Relaxed structures from a DFT study of S on C's site at the Si core of the basal 30° Shockley partial in SiC (P63mc)

They can include metastable forms and reference structures, such as a clean host or a free molecule. Learned potentials proposed many of the starting structures, and made any amorphous part.

The defect in the dipole's cell (C447SSi448, charge +1, net moment 1 μB), relaxed in r2SCAN:
896
Lattice="19.1785 -20.1684 -0.681 18.2296 20.1684 0.7312 0 0 12.3107" pbc="T T T"
Si 11.866 0.265 0.044
C 19.039 -2.834 0.149
Si 20.798 -2.197 0.121
C 15.389 -0.33 0.082
C 17.275 -17.956 0.199
Si 20.838 -17.333 0.2
C 20.889 -5.354 0.232
Si 19.094 -4.729 0.221
C 24.406 -2.804 0.17
Si 15.483 -2.218 0.187
C 15.554 -15.433 0.289
C 20.888 -15.442 0.252
Si 19.115 -14.809 0.263
C 19.14 -12.913 0.291
C 24.501 -12.928 0.314
Si 15.585 -12.288 0.325
Si 20.924 -12.291 0.291
C 15.591 -10.404 0.323
C 20.93 -10.399 0.3
Si 17.367 -9.773 0.299
Si 22.71 -9.767 0.321
C 17.358 -7.88 0.279
C 22.702 -7.862 0.311
Si 15.578 -7.261 0.294
Si 20.911 -7.246 0.277
C 15.557 -5.376 0.266
Si 13.777 -4.756 0.308
Si 24.459 -4.708 0.267
C 13.736 -2.863 0.272
Si 10.248 -2.319 0.336
C 13.806 -12.903 0.364
C 10.257 -10.392 0.425
C 26.287 -10.407 0.385
Si 12.036 -9.774 0.374
C 12.032 -7.893 0.353
Si 10.252 -7.286 0.415
Si 26.277 -7.251 0.402
C 10.248 -5.414 0.42
C 26.272 -5.326 0.369
Si 26.101 -2.061 0.361
Si 28.073 -9.781 0.456
C 28.069 -7.864 0.483
Si 8.479 -4.785 0.495
C 8.486 -2.907 0.536
C 31.695 -5.359 0.614
Si 29.93 -4.714 0.575
Si 8.668 0.247 0.592
C 3.225 -2.845 0.672
C 30.052 -2.819 0.706
Si 5.002 -2.222 0.654
Si 31.84 -2.19 0.75
C 5.077 -0.327 0.752
Si 3.33 0.312 0.782
C 31.91 -0.294 0.863
Si 35.435 0.323 0.85
Si 30.181 0.365 0.946
C 3.428 2.203 0.877
Si 7.051 2.786 0.94
C 8.848 2.115 0.99
C 30.214 2.251 1.036
Si 33.747 2.848 0.969
C 7.09 4.685 0.997
Si 5.304 5.336 0.966
Si 7.111 7.854 1.041
Si 28.487 2.974 1.143
Si 10.698 5.295 1.123
Si 32.02 5.377 1.071
C 10.69 7.211 1.126
C 28.492 4.826 1.161
Si 26.711 5.423 1.236
C 26.709 7.297 1.228
Si 12.474 7.849 1.209
Si 28.488 7.905 1.17
C 12.468 9.75 1.221
Si 24.927 10.4 1.226
C 24.93 12.28 1.223
C 24.995 2.262 1.309
C 12.496 4.684 1.258
C 23.181 4.755 1.316
Si 16.075 5.35 1.326
Si 21.401 5.376 1.338
C 16.052 7.246 1.284
C 21.384 7.265 1.307
Si 17.828 7.876 1.304
Si 23.154 7.898 1.282
C 17.82 9.764 1.294
C 23.15 9.776 1.265
Si 14.254 10.385 1.266
Si 19.599 10.399 1.293
C 14.263 12.287 1.29
C 19.608 12.291 1.303
Si 12.487 12.914 1.26
Si 17.835 12.913 1.314
Si 23.161 12.908 1.271
C 17.863 14.803 1.348
C 23.177 14.791 1.303
Si 21.415 15.431 1.342
Si 25.057 0.379 1.438
C 14.338 2.19 1.418
C 19.701 2.217 1.419
Si 12.522 2.785 1.352
Si 17.912 2.839 1.421
Si 23.215 2.872 1.363
C 17.863 4.727 1.355
Si 16.096 15.437 1.352
C 16.151 17.333 1.42
Si 17.939 17.964 1.429
C 23.335 -0.294 1.513
Si 19.795 0.324 1.524
C 18.013 19.859 1.505
C 18.051 -0.321 1.566
Si 14.446 0.299 1.595
C 19.935 -17.959 1.726
Si 18.172 -17.328 1.746
C 16.385 -2.846 1.725
C 21.712 -2.823 1.683
Si 18.137 -2.209 1.677
Si 23.468 -2.178 1.686
C 12.659 -0.352 1.691
C 18.217 -15.439 1.797
Si 16.449 -14.804 1.827
Si 21.793 -14.816 1.799
C 21.818 -12.917 1.828
Si 18.251 -12.29 1.834
C 18.258 -10.402 1.837
Si 20.035 -9.77 1.835
C 14.692 -7.882 1.843
C 20.026 -7.873 1.818
Si 18.242 -7.254 1.81
C 18.218 -5.366 1.772
C 23.577 -5.337 1.808
Si 16.433 -4.74 1.786
Si 21.77 -4.721 1.765
C 27.217 -2.719 1.822
Si 12.823 -2.234 1.804
C 16.471 -12.913 1.855
Si 12.924 -12.274 1.913
Si 23.605 -12.298 1.85
C 12.927 -10.398 1.905
C 23.607 -10.399 1.867
Si 14.701 -9.772 1.864
Si 25.39 -9.772 1.917
C 25.381 -7.858 1.926
Si 12.911 -7.267 1.88
Si 23.59 -7.237 1.856
C 12.891 -5.38 1.863
Si 11.111 -4.759 1.942
Si 27.201 -4.663 1.907
C 11.064 -2.833 1.949
Si 9.365 -9.774 1.973
C 9.363 -7.899 1.96
Si 7.59 -7.276 2.021
Si 28.971 -7.231 2.043
C 7.599 -5.401 2.045
C 28.982 -5.315 2.063
Si 5.841 -4.75 2.107
Si 7.666 -2.26 2.118
Si 32.605 -4.727 2.182
C 5.878 -2.857 2.166
Si 2.357 -2.209 2.223
Si 29.086 -2.15 2.188
C 7.828 -0.367 2.196
C 32.682 -2.83 2.277
Si 34.468 -2.201 2.296
C 2.426 -0.314 2.3
Si 0.675 0.319 2.325
Si 6.028 0.287 2.28
C 34.539 -0.305 2.383
Si 32.786 0.335 2.425
Si 27.643 0.551 2.355
C 6.127 2.175 2.447
Si 4.346 2.819 2.433
C 29.286 -0.287 2.473
C 32.854 2.222 2.507
C 4.395 4.713 2.489
Si 9.78 2.726 2.62
Si 31.103 2.869 2.577
C 9.791 4.645 2.626
C 31.128 4.753 2.618
Si 8.001 5.307 2.561
C 8.008 7.221 2.586
C 27.62 2.368 2.703
Si 29.373 5.42 2.693
C 29.377 7.295 2.701
Si 9.793 7.845 2.655
C 9.789 9.753 2.684
Si 25.852 2.926 2.819
C 25.828 4.794 2.793
Si 13.394 5.328 2.799
Si 24.053 5.401 2.84
C 13.376 7.23 2.762
C 18.721 7.256 2.849
C 24.043 7.283 2.818
Si 15.155 7.865 2.812
Si 20.493 7.886 2.844
Si 25.818 7.905 2.774
C 15.147 9.758 2.811
C 20.487 9.77 2.83
C 25.816 9.777 2.757
Si 11.573 10.388 2.751
Si 16.929 10.393 2.832
Si 22.264 10.403 2.809
C 11.573 12.299 2.78
C 16.939 12.289 2.848
C 22.271 12.29 2.812
Si 15.163 12.912 2.839
Si 20.5 12.914 2.842
C 11.606 2.136 2.894
C 22.35 2.233 2.92
Si 15.235 2.824 2.946
Si 20.569 2.851 2.944
C 15.189 4.714 2.865
C 20.525 4.738 2.888
Si 18.742 5.362 2.886
C 15.194 14.804 2.876
C 20.523 14.801 2.875
Si 18.758 15.435 2.897
C 26.051 -0.248 2.976
Si 22.431 0.341 3.034
C 17.033 2.207 2.969
C 18.806 17.329 2.958
C 15.397 -0.334 3.125
C 20.688 -0.31 3.08
Si 17.14 0.312 3.08
C 19.036 -2.834 3.228
C 24.441 -2.788 3.243
Si 20.794 -2.197 3.2
C 17.276 -17.955 3.278
Si 20.84 -17.333 3.276
C 20.889 -15.442 3.329
Si 19.116 -14.809 3.34
C 15.557 -5.377 3.34
C 20.888 -5.356 3.309
Si 19.093 -4.73 3.299
Si 24.472 -4.694 3.345
C 13.736 -2.868 3.328
Si 15.481 -2.222 3.251
Si 26.231 -2.116 3.292
Si 11.788 0.254 3.292
C 15.555 -15.433 3.367
C 13.807 -12.903 3.442
C 19.141 -12.914 3.368
C 24.499 -12.924 3.391
Si 15.585 -12.287 3.401
Si 20.925 -12.292 3.368
C 15.591 -10.404 3.398
C 20.93 -10.4 3.377
Si 12.036 -9.774 3.45
Si 17.366 -9.773 3.376
Si 22.71 -9.768 3.398
C 12.032 -7.893 3.431
C 17.358 -7.881 3.354
C 22.7 -7.865 3.389
Si 15.578 -7.262 3.371
Si 20.91 -7.248 3.355
C 26.281 -5.299 3.43
Si 13.777 -4.758 3.38
C 10.257 -10.389 3.504
C 26.288 -10.406 3.463
Si 28.071 -9.772 3.532
Si 10.252 -7.287 3.484
Si 26.284 -7.217 3.47
C 10.247 -5.417 3.49
C 28.067 -7.855 3.559
Si 8.476 -4.791 3.584
Si 29.905 -4.7 3.646
C 8.474 -2.918 3.647
Si 10.227 -2.317 3.596
C 31.68 -5.35 3.69
C 3.227 -2.845 3.744
C 29.95 -2.803 3.731
Si 5.004 -2.222 3.723
Si 31.77 -2.185 3.805
C 5.086 -0.327 3.795
Si 3.334 0.312 3.839
Si 8.593 0.262 3.842
Si 35.436 0.323 3.931
C 31.871 -0.292 3.95
Si 30.115 0.356 4.025
C 3.431 2.202 3.952
Si 7.037 2.802 4.025
Si 33.747 2.849 4.049
Si 5.3 5.341 4.044
C 8.813 2.138 4.086
C 30.208 2.242 4.117
C 7.082 4.695 4.077
Si 7.111 7.856 4.119
C 10.217 -0.507 4.159
Si 28.477 2.932 4.228
C 28.487 4.803 4.242
Si 10.699 5.295 4.197
Si 32.022 5.377 4.15
C 10.691 7.211 4.202
Si 28.488 7.908 4.248
C 12.502 4.688 4.329
Si 26.713 5.421 4.314
C 26.71 7.297 4.306
Si 12.474 7.851 4.285
C 12.466 9.753 4.298
C 23.151 9.777 4.342
Si 14.252 10.388 4.344
Si 24.927 10.401 4.303
C 24.931 12.281 4.299
Si 12.478 12.921 4.336
Si 23.162 12.909 4.346
C 24.993 2.267 4.377
Si 12.535 2.796 4.423
Si 23.217 2.873 4.436
C 17.861 4.726 4.433
C 23.18 4.757 4.393
Si 16.073 5.349 4.404
Si 21.401 5.376 4.415
C 16.052 7.245 4.362
C 21.383 7.266 4.385
Si 17.827 7.876 4.382
Si 23.153 7.899 4.359
C 17.82 9.765 4.372
Si 19.599 10.399 4.371
C 14.257 12.291 4.367
C 19.608 12.291 4.381
Si 17.834 12.914 4.392
C 17.862 14.803 4.427
C 23.178 14.792 4.376
Si 16.095 15.437 4.431
Si 21.416 15.431 4.417
Si 25.099 0.379 4.48
C 14.354 2.192 4.491
C 19.696 2.217 4.497
Si 17.908 2.837 4.499
C 16.155 17.332 4.503
Si 17.94 17.964 4.511
C 18.029 -0.32 4.644
C 23.351 -0.286 4.569
Si 19.781 0.323 4.601
C 18.013 19.859 4.586
Si 23.482 -2.172 4.737
C 12.844 -0.367 4.747
Si 14.532 0.298 4.657
C 19.939 -17.959 4.804
Si 18.174 -17.328 4.824
C 18.213 -5.366 4.848
Si 21.772 -4.718 4.838
C 16.37 -2.843 4.802
C 21.715 -2.82 4.751
Si 18.124 -2.209 4.751
C 18.218 -15.439 4.875
Si 16.449 -14.804 4.905
Si 21.791 -14.812 4.878
C 16.471 -12.912 4.933
C 21.817 -12.914 4.906
Si 18.251 -12.29 4.912
Si 23.605 -12.297 4.928
C 18.257 -10.402 4.915
C 23.608 -10.398 4.944
Si 14.706 -9.777 4.942
Si 20.034 -9.771 4.912
C 14.703 -7.894 4.92
C 20.023 -7.874 4.894
Si 18.239 -7.254 4.887
Si 23.591 -7.235 4.929
C 12.925 -5.419 4.941
C 23.574 -5.338 4.879
Si 16.427 -4.738 4.864
C 27.195 -2.73 4.89
Si 12.869 -2.261 4.878
Si 12.924 -12.273 4.99
C 12.928 -10.397 4.982
Si 25.391 -9.764 4.991
C 9.365 -7.891 5.039
C 25.384 -7.848 4.995
Si 12.928 -7.286 4.958
Si 11.152 -4.838 5.016
Si 27.187 -4.661 4.983
C 11.165 -3.009 5.018
Si 9.366 -9.77 5.051
Si 7.589 -7.278 5.101
Si 28.967 -7.226 5.119
C 7.591 -5.406 5.126
C 28.973 -5.319 5.142
Si 5.831 -4.756 5.186
C 5.846 -2.87 5.246
Si 7.603 -2.251 5.2
Si 32.592 -4.723 5.254
C 32.646 -2.828 5.333
Si 2.365 -2.209 5.301
Si 29.027 -2.146 5.253
C 7.616 -0.358 5.297
Si 34.448 -2.2 5.363
C 2.445 -0.313 5.376
Si 0.684 0.318 5.402
Si 5.931 0.303 5.371
C 29.166 -0.263 5.53
C 34.535 -0.305 5.455
Si 32.783 0.333 5.488
C 6.103 2.189 5.527
Si 4.336 2.831 5.513
C 32.852 2.221 5.583
Si 31.1 2.865 5.648
C 4.389 4.721 5.567
Si 8.003 5.308 5.637
Si 9.799 2.739 5.687
C 9.797 4.653 5.703
C 31.128 4.752 5.694
C 8.009 7.221 5.663
Si 9.793 7.847 5.732
C 27.588 2.375 5.774
Si 29.373 5.422 5.762
C 13.374 7.229 5.841
C 29.377 7.296 5.776
C 9.787 9.756 5.76
C 25.817 9.779 5.834
Si 11.571 10.391 5.828
C 10.243 -0.516 5.898
Si 25.833 2.94 5.886
C 15.187 4.713 5.946
C 25.821 4.804 5.87
Si 13.392 5.325 5.88
Si 24.048 5.406 5.916
C 18.721 7.256 5.927
C 24.041 7.287 5.895
Si 15.154 7.865 5.89
Si 20.493 7.886 5.922
Si 25.818 7.907 5.851
C 15.145 9.759 5.888
C 20.488 9.771 5.908
Si 16.928 10.393 5.909
Si 22.264 10.403 5.887
C 11.57 12.302 5.858
C 16.936 12.29 5.925
C 22.272 12.291 5.89
Si 15.158 12.914 5.916
Si 20.501 12.915 5.92
C 25.937 -0.273 6.024
C 11.637 2.154 5.954
C 22.35 2.235 5.994
Si 15.231 2.823 6.027
Si 20.568 2.852 6.02
C 20.524 4.738 5.965
Si 18.742 5.363 5.963
C 15.186 14.807 5.952
C 20.525 14.802 5.953
Si 18.76 15.436 5.974
C 18.811 17.33 6.036
C 20.689 -0.31 6.148
Si 22.433 0.343 6.091
Si 27.588 0.558 6.133
C 17.031 2.207 6.051
C 15.389 -0.33 6.237
Si 11.867 0.265 6.199
Si 17.136 0.313 6.178
C 19.027 -2.835 6.297
C 24.402 -2.801 6.31
Si 15.482 -2.219 6.342
Si 20.782 -2.198 6.262
Si 26.176 -2.127 6.312
C 17.274 -17.956 6.354
Si 20.839 -17.332 6.356
C 15.554 -15.433 6.444
C 20.889 -15.442 6.407
Si 19.115 -14.809 6.418
C 19.14 -12.913 6.446
Si 20.924 -12.292 6.446
C 17.358 -7.88 6.434
Si 15.578 -7.261 6.449
Si 20.909 -7.248 6.429
C 15.557 -5.376 6.421
C 20.884 -5.357 6.382
Si 19.091 -4.73 6.373
Si 24.458 -4.701 6.417
C 13.736 -2.863 6.427
C 13.806 -12.903 6.519
C 24.501 -12.927 6.469
Si 15.585 -12.287 6.48
C 15.591 -10.404 6.478
C 20.929 -10.4 6.455
C 26.288 -10.405 6.538
Si 12.036 -9.774 6.529
Si 17.367 -9.773 6.454
Si 22.709 -9.767 6.474
C 12.032 -7.893 6.509
C 22.698 -7.865 6.463
Si 26.28 -7.215 6.544
C 26.271 -5.299 6.512
Si 13.777 -4.756 6.463
Si 10.248 -2.319 6.491
C 10.257 -10.391 6.581
Si 28.07 -9.77 6.609
C 28.064 -7.853 6.638
Si 10.253 -7.286 6.571
C 10.249 -5.414 6.575
Si 8.479 -4.785 6.651
Si 29.899 -4.698 6.714
C 8.486 -2.907 6.691
Si 8.668 0.247 6.748
C 31.676 -5.349 6.767
C 3.227 -2.845 6.828
C 29.935 -2.8 6.8
Si 5.003 -2.222 6.809
Si 31.761 -2.19 6.872
C 5.077 -0.327 6.907
Si 3.33 0.313 6.938
C 31.882 -0.296 7.011
Si 35.432 0.323 7.003
C 3.428 2.203 7.033
Si 30.143 0.345 7.081
C 8.848 2.115 7.145
Si 7.051 2.786 7.095
Si 33.746 2.848 7.123
Si 5.304 5.336 7.121
C 30.201 2.241 7.187
C 7.09 4.685 7.153
Si 32.02 5.377 7.226
Si 7.112 7.856 7.196
Si 28.479 2.974 7.295
C 28.489 4.827 7.317
Si 10.698 5.295 7.278
C 10.69 7.212 7.28
Si 28.488 7.906 7.326
C 24.983 2.273 7.45
C 12.496 4.684 7.413
Si 26.709 5.424 7.391
C 16.052 7.246 7.439
C 26.708 7.298 7.384
Si 12.473 7.852 7.363
Si 23.153 7.899 7.437
C 12.465 9.755 7.375
C 17.82 9.765 7.449
C 23.15 9.777 7.42
Si 14.251 10.389 7.421
Si 19.599 10.399 7.449
Si 24.927 10.4 7.382
C 14.256 12.291 7.445
C 24.93 12.28 7.378
Si 12.476 12.923 7.412
Si 23.161 12.908 7.426
Si 25.035 0.39 7.544
Si 12.522 2.785 7.507
Si 23.21 2.878 7.513
C 17.863 4.727 7.51
C 23.176 4.76 7.471
Si 16.075 5.35 7.481
Si 21.399 5.378 7.493
C 21.382 7.267 7.462
Si 17.828 7.876 7.459
C 19.607 12.292 7.458
Si 17.833 12.914 7.469
C 17.86 14.804 7.503
C 23.178 14.791 7.458
Si 16.091 15.437 7.505
Si 21.416 15.431 7.497
C 14.338 2.19 7.574
C 19.701 2.218 7.575
Si 17.912 2.839 7.576
C 16.146 17.333 7.57
Si 17.935 17.964 7.583
C 18.05 -0.321 7.721
C 23.316 -0.292 7.653
Si 19.793 0.323 7.677
C 18.011 19.86 7.659
C 21.678 -2.825 7.818
Si 18.135 -2.21 7.83
Si 23.423 -2.18 7.783
C 12.659 -0.352 7.847
Si 14.447 0.299 7.751
C 19.935 -17.959 7.881
Si 18.172 -17.327 7.9
C 18.218 -5.365 7.927
Si 16.433 -4.739 7.941
Si 21.76 -4.721 7.913
C 16.383 -2.847 7.881
C 27.18 -2.719 7.942
C 18.217 -15.439 7.952
Si 16.449 -14.804 7.982
Si 21.793 -14.816 7.955
C 16.471 -12.912 8.01
C 21.818 -12.917 7.984
Si 18.251 -12.29 7.989
Si 23.605 -12.298 8.005
C 18.258 -10.402 7.992
C 23.606 -10.399 8.021
Si 14.701 -9.772 8.02
Si 20.035 -9.77 7.99
C 14.692 -7.881 7.998
C 20.026 -7.873 7.973
Si 12.911 -7.266 8.036
Si 18.242 -7.254 7.965
Si 23.585 -7.239 8.004
C 12.892 -5.38 8.019
C 23.565 -5.343 7.955
Si 12.824 -2.234 7.96
Si 12.924 -12.274 8.068
C 12.927 -10.398 8.06
Si 9.364 -9.774 8.129
Si 25.389 -9.771 8.065
C 9.363 -7.9 8.116
C 25.378 -7.857 8.066
Si 11.112 -4.759 8.097
Si 27.185 -4.657 8.053
C 11.065 -2.833 8.105
Si 7.59 -7.276 8.177
Si 28.967 -7.225 8.194
C 7.599 -5.401 8.201
C 28.973 -5.31 8.221
Si 5.841 -4.75 8.263
Si 32.595 -4.725 8.329
C 5.879 -2.857 8.322
Si 7.667 -2.259 8.274
Si 29.048 -2.155 8.346
C 32.654 -2.827 8.4
Si 2.356 -2.209 8.377
Si 34.452 -2.2 8.435
C 7.828 -0.367 8.351
Si 6.028 0.287 8.435
C 2.425 -0.314 8.454
C 34.531 -0.305 8.532
Si 0.675 0.32 8.479
Si 27.627 0.556 8.486
C 29.263 -0.29 8.637
Si 32.776 0.335 8.567
C 6.127 2.175 8.602
Si 4.346 2.819 8.588
C 4.395 4.713 8.645
C 32.849 2.222 8.658
Si 31.098 2.867 8.723
Si 8.001 5.307 8.715
C 8.008 7.221 8.74
Si 9.78 2.726 8.775
C 9.791 4.646 8.781
C 31.127 4.752 8.771
Si 29.371 5.42 8.848
Si 9.793 7.846 8.809
C 9.788 9.755 8.837
C 27.611 2.367 8.857
C 25.825 4.792 8.947
C 13.376 7.23 8.916
C 29.376 7.295 8.857
Si 25.817 7.905 8.929
C 25.816 9.777 8.912
Si 11.571 10.39 8.905
C 11.57 12.302 8.937
C 11.606 2.136 9.05
Si 25.844 2.923 8.968
C 15.189 4.714 9.021
C 20.525 4.738 9.044
Si 13.394 5.328 8.954
Si 18.742 5.362 9.042
Si 24.051 5.401 8.994
C 18.721 7.256 9.005
C 24.042 7.283 8.973
Si 15.155 7.865 8.967
Si 20.493 7.886 9
C 15.146 9.759 8.965
C 20.487 9.771 8.985
Si 16.929 10.393 8.987
Si 22.264 10.403 8.965
C 16.937 12.29 9.002
C 22.27 12.29 8.967
Si 15.16 12.913 8.993
Si 20.5 12.914 8.997
C 15.187 14.806 9.029
C 20.522 14.801 9.03
Si 25.992 -2.029 9.148
C 26.001 -0.195 9.09
C 17.034 2.207 9.125
C 22.352 2.234 9.075
Si 15.235 2.824 9.101
Si 20.569 2.851 9.1
Si 18.757 15.435 9.051
C 18.804 17.329 9.11
C 20.688 -0.31 9.236
Si 17.142 0.312 9.236
Si 22.429 0.342 9.182
C 24.332 -2.802 9.348
C 15.398 -0.334 9.281
C 17.274 -17.956 9.431
Si 20.84 -17.333 9.431
C 19.033 -2.834 9.384
Si 15.483 -2.222 9.408
Si 20.789 -2.197 9.351
Si 11.789 0.254 9.448
C 15.555 -15.433 9.521
C 20.889 -15.442 9.484
Si 19.115 -14.809 9.495
C 19.141 -12.914 9.524
C 24.499 -12.925 9.547
Si 20.924 -12.292 9.523
C 20.93 -10.399 9.532
Si 17.367 -9.773 9.531
C 17.359 -7.88 9.51
C 22.7 -7.864 9.544
Si 15.579 -7.262 9.527
Si 20.91 -7.246 9.51
C 15.559 -5.377 9.496
C 20.886 -5.354 9.465
Si 13.778 -4.758 9.536
Si 19.092 -4.729 9.454
Si 24.446 -4.704 9.487
C 13.737 -2.867 9.484
C 13.807 -12.903 9.596
Si 15.585 -12.288 9.556
C 15.591 -10.404 9.553
C 26.286 -10.406 9.616
Si 12.036 -9.774 9.605
Si 22.71 -9.768 9.553
C 12.032 -7.893 9.586
Si 10.252 -7.287 9.639
Si 26.272 -7.247 9.61
C 10.247 -5.417 9.645
C 26.263 -5.321 9.577
C 10.256 -10.39 9.659
Si 28.071 -9.778 9.685
C 28.065 -7.859 9.714
Si 8.477 -4.791 9.74
C 31.685 -5.354 9.847
Si 29.914 -4.708 9.793
C 8.474 -2.918 9.802
Si 10.227 -2.317 9.752
C 3.226 -2.845 9.899
C 29.989 -2.805 9.89
Si 5.004 -2.222 9.878
Si 31.803 -2.184 9.949
C 5.086 -0.327 9.95
Si 3.334 0.312 9.994
Si 8.593 0.262 9.997
C 31.877 -0.289 10.102
Si 35.435 0.323 10.081
C 3.43 2.202 10.107
Si 30.125 0.37 10.166
C 8.813 2.138 10.242
Si 7.037 2.802 10.18
Si 33.746 2.849 10.2
C 7.082 4.695 10.232
Si 5.3 5.341 10.199
C 10.217 -0.507 10.314
C 30.208 2.247 10.267
Si 32.021 5.377 10.303
Si 7.111 7.855 10.273
Si 28.474 2.928 10.38
C 28.485 4.8 10.398
Si 10.699 5.295 10.352
C 10.691 7.211 10.356
Si 12.474 7.849 10.439
Si 28.487 7.907 10.404
C 24.994 2.264 10.538
C 12.502 4.688 10.484
C 23.18 4.755 10.549
Si 26.712 5.416 10.469
C 16.052 7.245 10.517
C 21.384 7.266 10.54
C 26.709 7.294 10.461
Si 17.828 7.876 10.537
Si 23.154 7.898 10.514
C 12.468 9.751 10.451
C 17.82 9.765 10.527
C 23.151 9.776 10.498
Si 14.253 10.387 10.498
Si 19.599 10.399 10.527
Si 24.927 10.4 10.459
C 14.26 12.289 10.522
C 19.608 12.291 10.536
C 24.931 12.281 10.455
Si 12.483 12.918 10.489
Si 17.834 12.914 10.546
Si 23.161 12.909 10.501
C 23.178 14.792 10.531
Si 25.092 0.379 10.638
C 14.355 2.192 10.646
Si 12.535 2.795 10.579
Si 23.218 2.871 10.593
C 17.862 4.725 10.588
Si 16.074 5.348 10.559
Si 21.401 5.376 10.57
C 17.861 14.803 10.58
Si 16.094 15.437 10.583
Si 21.415 15.431 10.572
C 16.148 17.333 10.646
C 23.351 -0.287 10.727
C 19.699 2.216 10.654
Si 17.909 2.837 10.655
Si 17.936 17.964 10.66
C 18.012 19.859 10.738
C 18.034 -0.319 10.803
Si 14.532 0.298 10.813
Si 19.786 0.323 10.759
C 21.712 -2.819 10.911
Si 18.13 -2.208 10.911
Si 23.469 -2.166 10.891
C 12.844 -0.367 10.903
C 19.938 -17.96 10.958
Si 18.173 -17.329 10.978
C 18.218 -15.439 11.03
Si 21.79 -14.813 11.033
Si 18.24 -7.254 11.044
C 18.215 -5.364 11.006
C 23.572 -5.332 11.037
Si 16.428 -4.738 11.02
Si 21.767 -4.716 10.995
C 16.374 -2.843 10.96
S 27.248 -2.694 10.973
Si 12.869 -2.261 11.033
Si 16.449 -14.804 11.06
C 16.47 -12.912 11.088
C 21.816 -12.915 11.062
Si 12.924 -12.274 11.145
Si 18.251 -12.29 11.067
Si 23.604 -12.298 11.084
C 12.928 -10.397 11.138
C 18.257 -10.402 11.07
C 23.607 -10.399 11.1
Si 14.706 -9.777 11.097
Si 20.035 -9.77 11.068
Si 25.389 -9.772 11.146
C 14.703 -7.894 11.076
C 20.025 -7.872 11.051
Si 12.928 -7.287 11.113
Si 23.589 -7.237 11.085
C 12.925 -5.419 11.096
Si 27.2 -4.905 11.141
Si 9.366 -9.771 11.207
C 9.365 -7.892 11.194
C 25.382 -7.856 11.151
Si 11.152 -4.838 11.171
C 11.165 -3.009 11.174
Si 7.589 -7.278 11.256
Si 28.986 -7.263 11.275
C 7.591 -5.406 11.281
C 29.003 -5.348 11.301
Si 5.831 -4.756 11.341
Si 32.604 -4.727 11.409
C 5.846 -2.87 11.401
Si 7.603 -2.251 11.355
C 32.67 -2.828 11.489
Si 2.363 -2.209 11.455
Si 34.464 -2.201 11.517
Si 29.346 -2.094 11.498
C 7.616 -0.358 11.452
C 2.444 -0.313 11.531
Si 5.931 0.303 11.526
C 34.542 -0.306 11.609
Si 0.683 0.318 11.556
Si 32.793 0.336 11.641
C 29.222 -0.246 11.708
C 6.102 2.189 11.683
C 32.855 2.223 11.736
Si 4.335 2.831 11.668
C 4.389 4.72 11.723
Si 9.799 2.739 11.842
Si 31.105 2.869 11.8
C 31.129 4.753 11.848
Si 8.003 5.308 11.792
C 8.008 7.221 11.818
C 27.598 2.361 11.933
C 9.797 4.653 11.858
Si 29.373 5.422 11.916
C 29.377 7.296 11.931
Si 9.794 7.844 11.887
C 9.789 9.753 11.915
Si 25.84 2.93 12.047
C 25.824 4.795 12.027
Si 13.392 5.325 12.035
C 13.374 7.228 11.996
Si 15.154 7.863 12.045
Si 25.818 7.905 12.006
C 15.146 9.757 12.043
C 25.817 9.779 11.989
Si 11.577 10.381 11.983
Si 22.264 10.403 12.042
C 11.584 12.289 12.014
C 22.272 12.291 12.045
C 10.243 -0.516 12.053
C 11.636 2.154 12.109
C 15.188 4.713 12.101
C 20.526 4.737 12.121
Si 18.743 5.362 12.119
Si 24.051 5.402 12.072
C 18.721 7.255 12.082
C 24.043 7.283 12.051
Si 20.494 7.885 12.077
C 20.488 9.77 12.063
Si 16.929 10.392 12.065
C 16.938 12.289 12.08
Si 15.163 12.911 12.071
Si 20.5 12.915 12.075
C 15.193 14.804 12.107
C 20.524 14.802 12.108
Si 18.759 15.436 12.129
C 25.947 -0.265 12.193
C 17.031 2.207 12.207
C 22.356 2.232 12.153
Si 15.231 2.823 12.182
Si 20.572 2.85 12.177
C 18.808 17.331 12.188
C 20.698 -0.31 12.31
Si 17.137 0.313 12.334
Si 22.443 0.341 12.257
Si 27.609 0.547 12.31
